Relaxed crystal structures

AlAsS3 (C2/m), relaxed in r2SCAN+rVV10:
{"group": "C2/m", "cell": {"a": 13.317, "b": 3.403, "c": 11.892, "beta": 126.68}, "sites": [["Al", "4i", 0.2397, 0, 0.3825], ["As", "4i", 0.2911, 0, 0.8887], ["S", "4i", 0.1245, 0, 0.4724], ["S", "4i", 0.3469, 0, 0.2532], ["S", "4i", 0.3973, 0, 0.7977]]}

Rb2Cu3AlS4 (Ibam), relaxed in r2SCAN+rVV10:
{"group": "Ibam", "cell": {"a": 5.485, "b": 10.902, "c": 13.485}, "sites": [["Rb", "8j", 0.2313, 0.371, 0], ["Al", "4a", 0, 0, 0.25], ["Cu", "4b", 0.5, 0, 0.25], ["Cu", "8g", 0, 0.2638, 0.25], ["S", "16k", 0.23, 0.1205, 0.15]]}

CsAlTe2 (C2/c), relaxed in r2SCAN+rVV10:
{"group": "C2/c", "cell": {"a": 8.118, "b": 13.269, "c": 6.545, "beta": 114.3}, "sites": [["Cs", "4e", 0, 0.3644, 0.25], ["Al", "4e", 0, 0.997, 0.25], ["Te", "8f", 0.1917, 0.112, 0.1032]]}

AlIrCl6 (R3), relaxed in r2SCAN+rVV10:
{"group": "R3", "cell": {"a": 5.949, "c": 17.193}, "sites": [["Al", "3a", 0, 0, 0.3333], ["Ir", "3a", 0, 0, 0.6663], ["Cl", "9b", 0.3509, -0.0025, 0.0764], ["Cl", "9b", 0.6459, -0.0039, 0.9232]]}

AlIrCl6 (P2/c), relaxed in r2SCAN+rVV10:
{"group": "P2/c", "cell": {"a": 6.039, "b": 10.329, "c": 5.97, "beta": 108.66}, "sites": [["Ir", "2e", 0, 0.0855, 0.25], ["Al", "2e", 0, 0.4186, 0.25], ["Cl", "4g", 0.2307, 0.7465, 0.9701], ["Cl", "4g", 0.2267, 0.076, -0.0048], ["Cl", "4g", 0.2311, 0.4292, 0.0038]]}

AlIrCl6 (C2), relaxed in r2SCAN+rVV10:
{"group": "C2", "cell": {"a": 5.951, "b": 10.303, "c": 6.047, "beta": 108.44}, "sites": [["Al", "2a", 0, 0, 0], ["Ir", "2a", 0, 0.3332, 0], ["Cl", "4c", 0.2206, 0.1651, 0.231], ["Cl", "4c", 0.2475, 0.8436, 0.2293], ["Cl", "4c", 0.2483, 0.9914, 0.7711]]}

AlIrBr6 (C2), relaxed in r2SCAN+rVV10:
{"group": "C2", "cell": {"a": 6.331, "b": 10.956, "c": 6.447, "beta": 108.25}, "sites": [["Al", "2a", 0, 0, 0], ["Ir", "2a", 0, 0.3335, 0], ["Br", "4c", 0.2208, 0.1673, 0.2331], ["Br", "4c", 0.2504, 0.8426, 0.231], ["Br", "4c", 0.2516, 0.9908, 0.7692]]}

AlIrCl6 (Fdd2), relaxed in r2SCAN+rVV10:
{"group": "Fdd2", "cell": {"a": 6.946, "b": 9.786, "c": 20.584}, "sites": [["Ir", "8a", 0, 0, 0.0833], ["Al", "8a", 0, 0, 0.9163], ["Cl", "16b", 0.2279, 0.0061, 0.9991], ["Cl", "16b", 0.0067, 0.2399, 0.0885], ["Cl", "16b", 0.0075, 0.7631, 0.9123]]}

AlIrCl6 (C2/c), relaxed in r2SCAN+rVV10:
{"group": "I2/a", "cell": {"a": 5.994, "b": 24.77, "c": 5.644, "beta": 90.28}, "sites": [["Ir", "4e", 0.25, 0.0352, 0], ["Al", "4e", 0.25, 0.1672, 0], ["Cl", "8f", 0.4129, 0.1046, 0.2321], ["Cl", "8f", 0.9243, 0.0318, 0.2286], ["Cl", "8f", 0.0055, 0.2045, 0.2043]]}
